Relaxed structures: Im-3m Nb(110) on R-3c Ni3C(01-12)

6 cells of Nb(110) on 2 of Ni3C(01-12), with [1-10] along [2-1-10]; the film is strained by +1.3% and −2.4% in the plane and +1.3% along its normal. The learned potential PET-MAD placed the film on the substrate, for up to three pairs of terminations. DFT then relaxed up to 6 Å on each side of the interface, with the rest of the substrate held and the rest of the film rigid, and the same atoms of each slab alone.

The interface (C16Nb30Ni48), relaxed in r2SCAN+rVV10:
94
Lattice="4.548 0 0 0 10.0078 0 0 0 38.4" pbc="T T F"
Ni 3.829 0.146 7.612
Ni 2.995 2.644 7.613
Ni 3.829 5.149 7.612
Ni 2.995 7.648 7.613
C 0.037 1.788 7.915
C 2.241 4.29 7.918
C 0.037 6.792 7.915
C 2.241 9.294 7.918
Ni 1.524 0.881 8.487
Ni 0.752 3.384 8.487
Ni 1.524 5.885 8.487
Ni 0.752 8.388 8.487
Ni 3.792 1.56 9.662
Ni 3.033 4.061 9.662
Ni 3.792 6.564 9.662
Ni 3.033 9.065 9.662
Ni 1.54 2.212 10.729
Ni 0.736 4.713 10.728
Ni 1.54 7.215 10.729
Ni 0.736 9.717 10.728
C 0.008 1.322 11.321
C 2.268 3.824 11.321
C 0.008 6.326 11.321
C 2.268 8.828 11.321
Ni 3.021 0.426 11.906
Ni 3.803 2.928 11.907
Ni 3.021 5.43 11.906
Ni 3.803 7.932 11.907
Ni 0.793 1.088 12.987
Ni 1.481 3.59 12.987
Ni 0.793 6.092 12.987
Ni 1.481 8.594 12.987
Ni 3.014 1.761 14.078
Ni 3.808 4.263 14.078
Ni 3.014 6.765 14.078
Ni 3.808 9.267 14.078
C 0 0.885 14.633
C 2.277 3.378 14.67
C 4.532 5.856 14.698
C 2.28 8.362 14.662
Ni 0.733 2.497 15.233
Ni 1.545 4.991 15.244
Ni 0.734 7.474 15.215
Ni 1.516 9.975 15.193
Ni 3.682 0.65 16.246
Ni 3.093 3.206 16.345
Ni 3.087 8.154 16.347
Ni 3.785 5.673 16.445
Ni 1.516 1.328 17.3
Ni 0.763 8.819 17.326
Ni 1.509 6.384 17.367
Ni 0.858 3.864 17.484
C 4.499 0.394 17.83
C 2.349 2.895 18.02
C 2.332 7.915 18.019
C 0.056 5.451 18.13
Ni 3.93 2.017 18.493
Ni 2.899 9.598 18.585
Ni 3.271 4.334 18.876
Ni 3.654 6.88 18.953
Ni 0.441 0.111 19.551
Ni 1.759 2.188 19.625
Ni 1.184 5.377 19.613
Ni 1.416 7.984 19.619
Nb 4.008 1.874 21.271
Nb 3.804 5.247 21.449
Nb 3.951 8.554 21.368
Nb 1.844 0.186 21.51
Nb 1.592 3.642 21.544
Nb 1.596 6.831 21.675
Nb 3.988 0.225 23.773
Nb 1.658 1.892 23.798
Nb 3.88 3.518 23.801
Nb 3.893 6.904 23.845
Nb 1.683 8.566 23.848
Nb 1.588 5.191 23.877
Nb 1.641 0.208 26.139
Nb 3.915 1.876 26.139
Nb 1.641 3.544 26.139
Nb 3.915 5.212 26.139
Nb 1.641 6.88 26.139
Nb 3.915 8.548 26.139
Nb 3.915 0.206 28.513
Nb 1.641 1.874 28.513
Nb 3.915 3.542 28.513
Nb 1.641 5.21 28.513
Nb 3.915 6.878 28.513
Nb 1.641 8.546 28.513
Nb 1.64 0.203 30.762
Nb 3.914 1.871 30.762
Nb 1.64 3.538 30.762
Nb 3.914 5.206 30.762
Nb 1.64 6.874 30.762
Nb 3.914 8.542 30.762

The strained slab of Im-3m Nb(110) alone (Nb30), relaxed in r2SCAN+rVV10:
30
Lattice="4.548 0 0 0 10.0078 0 0 0 22.4" pbc="T T F"
Nb 1.585 0.173 6.615
Nb 3.859 1.841 6.615
Nb 1.585 3.509 6.615
Nb 3.859 5.176 6.615
Nb 1.585 6.845 6.615
Nb 3.859 8.512 6.615
Nb 3.859 0.173 8.848
Nb 1.585 1.841 8.848
Nb 3.859 3.509 8.848
Nb 1.585 5.177 8.848
Nb 3.859 6.845 8.848
Nb 1.585 8.513 8.848
Nb 1.585 0.174 11.198
Nb 3.86 1.842 11.198
Nb 1.585 3.51 11.198
Nb 3.86 5.178 11.198
Nb 1.585 6.846 11.198
Nb 3.86 8.514 11.198
Nb 3.859 0.173 13.572
Nb 1.585 1.841 13.572
Nb 3.859 3.509 13.572
Nb 1.585 5.177 13.572
Nb 3.859 6.845 13.572
Nb 1.585 8.512 13.572
Nb 1.585 0.169 15.821
Nb 3.858 1.837 15.821
Nb 1.585 3.505 15.821
Nb 3.858 5.173 15.821
Nb 1.585 6.841 15.821
Nb 3.858 8.509 15.821

The interface (C16Nb30Ni48), relaxed in r2SCAN+rVV10:
94
Lattice="4.548 0 0 0 10.0078 0 0 0 38.4" pbc="T T F"
Ni 3.619 1.508 7.585
Ni 3.202 4.01 7.584
Ni 3.619 6.512 7.585
Ni 3.202 9.014 7.584
Ni 1.522 2.223 8.571
Ni 0.754 4.725 8.568
Ni 1.522 7.227 8.571
Ni 0.754 9.729 8.568
C 4.531 1.326 9.096
C 2.292 3.828 9.096
C 4.531 6.33 9.096
C 2.292 8.832 9.096
Ni 3.01 0.421 9.771
Ni 3.812 2.923 9.771
Ni 3.01 5.425 9.771
Ni 3.812 7.927 9.771
Ni 0.774 1.103 10.809
Ni 1.499 3.605 10.809
Ni 0.774 6.107 10.809
Ni 1.499 8.609 10.809
Ni 3.006 1.758 11.916
Ni 3.816 4.26 11.916
Ni 3.006 6.762 11.916
Ni 3.816 9.264 11.916
C 0 0.87 12.476
C 2.274 3.372 12.476
C 0 5.874 12.476
C 2.274 8.376 12.476
Ni 0.741 2.482 13.061
Ni 1.534 4.984 13.061
Ni 0.741 7.485 13.061
Ni 1.534 9.987 13.061
Ni 3.755 0.653 14.153
Ni 3.067 3.155 14.153
Ni 3.755 5.657 14.153
Ni 3.067 8.159 14.153
Ni 1.533 1.316 15.22
Ni 0.755 3.833 15.213
Ni 1.523 6.323 15.22
Ni 0.765 8.806 15.209
C 4.541 0.411 15.783
C 2.29 2.934 15.809
C 0.003 5.423 15.841
C 2.279 7.903 15.849
Ni 3.814 2.021 16.434
Ni 3.828 7.023 16.447
Ni 3.023 9.511 16.413
Ni 3.018 4.541 16.454
Ni 0.751 0.101 17.408
Ni 1.523 2.682 17.419
Ni 0.763 5.171 17.482
Ni 1.586 7.626 17.52
Ni 2.909 0.898 18.556
Ni 3.703 3.453 18.644
Ni 3.818 8.224 18.686
Ni 3.14 5.851 18.782
C 4.399 9.922 19.08
Ni 0.583 1.587 19.306
Ni 1.457 3.938 19.473
Ni 1.52 9.139 19.506
C 2.423 2.348 19.605
Ni 0.92 6.447 19.589
C 2.502 7.509 19.798
C 4.358 4.868 19.901
Nb 3.744 9.688 21.191
Nb 3.692 3.14 21.296
Nb 3.513 6.37 21.425
Nb 1.54 1.395 21.512
Nb 1.329 4.809 21.745
Nb 1.298 8.026 21.695
Nb 3.703 1.407 23.762
Nb 3.606 8.115 23.846
Nb 1.385 3.047 23.871
Nb 3.611 4.718 23.89
Nb 1.327 6.425 23.93
Nb 1.373 9.771 23.851
Nb 1.361 1.415 26.161
Nb 3.635 3.083 26.161
Nb 1.361 4.751 26.161
Nb 3.635 6.419 26.161
Nb 1.361 8.087 26.161
Nb 3.635 9.755 26.161
Nb 3.635 1.413 28.535
Nb 1.361 3.081 28.535
Nb 3.635 4.749 28.535
Nb 1.361 6.417 28.535
Nb 3.635 8.085 28.535
Nb 1.361 9.753 28.535
Nb 1.36 1.409 30.784
Nb 3.634 3.077 30.784
Nb 1.36 4.745 30.784
Nb 3.634 6.413 30.784
Nb 1.36 8.081 30.784
Nb 3.634 9.749 30.784
